Relaxed structures: Hg0.125Mg0.875S/Cd0.125Mg0.875S on MgS(001)

Each layer is strained to the substrate's lattice, and an alloy is one quasirandom cell.

A superlattice of the two layers (Cd4Hg4Mg40S48), relaxed in r2SCAN:
96
Lattice="7.9861 0 0 0 7.9861 0 0 0 34.3414" pbc="T T T"
Mg 3.966 4.016 0.75
Hg 0.045 7.944 0.703
Mg 3.975 7.967 0.713
Mg 0.026 4.006 0.752
S 5.991 4.087 2.106
S 1.993 4.007 2.195
S 5.928 7.909 2.159
S 2.086 7.972 2.251
Mg 1.994 2.01 3.6
Hg 5.977 2.022 3.616
Mg 2.002 5.977 3.641
Mg 5.991 5.983 3.638
S 0 5.989 5.045
S 0.075 1.999 5.1
S 3.903 2.001 5.112
S 4 5.985 5.051
Mg 0.004 4.007 6.479
Mg 3.99 4.008 6.475
Mg 0.003 7.973 6.475
Mg 3.989 7.971 6.474
S 2.003 4 7.883
S 5.984 3.993 7.874
S 1.996 7.981 7.891
S 5.988 7.985 7.882
Mg 2.01 2.001 9.285
Mg 5.976 2 9.288
Mg 2.011 5.988 9.289
Mg 5.973 5.986 9.29
S 3.992 1.997 10.72
S 0.001 2.072 10.665
S 0.004 5.899 10.653
S 3.987 5.997 10.714
Mg 3.984 0.002 12.127
Mg 3.978 3.999 12.121
Hg 0.026 7.973 12.147
Mg 0.014 3.991 12.163
S 5.975 4.086 13.513
S 2.01 3.989 13.571
S 5.913 7.922 13.605
S 2.09 0.002 13.66
Mg 2.011 2.023 15.016
Hg 5.949 2.043 15.047
Mg 2.02 5.963 15.015
Mg 5.97 5.971 15.055
S 0.016 5.915 16.398
S 0.076 2.063 16.487
S 3.98 5.979 16.476
S 3.891 2.012 16.571
Mg 0.019 4.018 17.929
Mg 3.967 4.023 17.939
Cd 0.03 7.954 17.906
Mg 3.972 7.962 17.907
S 5.991 4.067 19.3
S 5.933 7.921 19.342
S 1.988 4.008 19.379
S 2.063 7.973 19.423
Mg 1.998 2.007 20.785
Cd 5.981 2.013 20.787
Mg 2.001 5.98 20.821
Mg 5.986 5.983 20.808
S 3.999 5.985 22.229
S 7.981 5.99 22.22
S 0.059 1.998 22.26
S 3.928 2.001 22.271
Mg 0.004 4.003 23.647
Mg 3.989 4.003 23.647
Mg 0.003 7.978 23.645
Mg 3.988 7.976 23.646
S 5.985 3.993 25.045
S 5.989 0 25.053
S 2.001 3.998 25.054
S 1.995 7.982 25.061
Mg 2.006 2.001 26.458
Mg 5.981 2 26.459
Mg 2.006 5.986 26.458
Mg 5.979 5.985 26.459
S 0.001 2.055 27.847
S 0.004 5.925 27.836
S 3.993 1.992 27.887
S 3.988 5.996 27.878
Mg 0.011 3.995 29.319
Mg 3.983 3.998 29.283
Cd 0.016 7.978 29.32
Mg 3.986 7.983 29.299
S 2.012 3.985 30.727
S 5.976 4.06 30.683
S 2.07 0.002 30.808
S 5.924 7.929 30.766
Mg 2.024 2.016 32.178
Cd 5.957 2.027 32.198
Mg 2.028 5.963 32.166
Mg 5.963 5.968 32.199
S 0.016 5.883 33.534
S 0.066 2.076 33.618
S 3.982 5.977 33.631
S 3.92 2.011 33.709
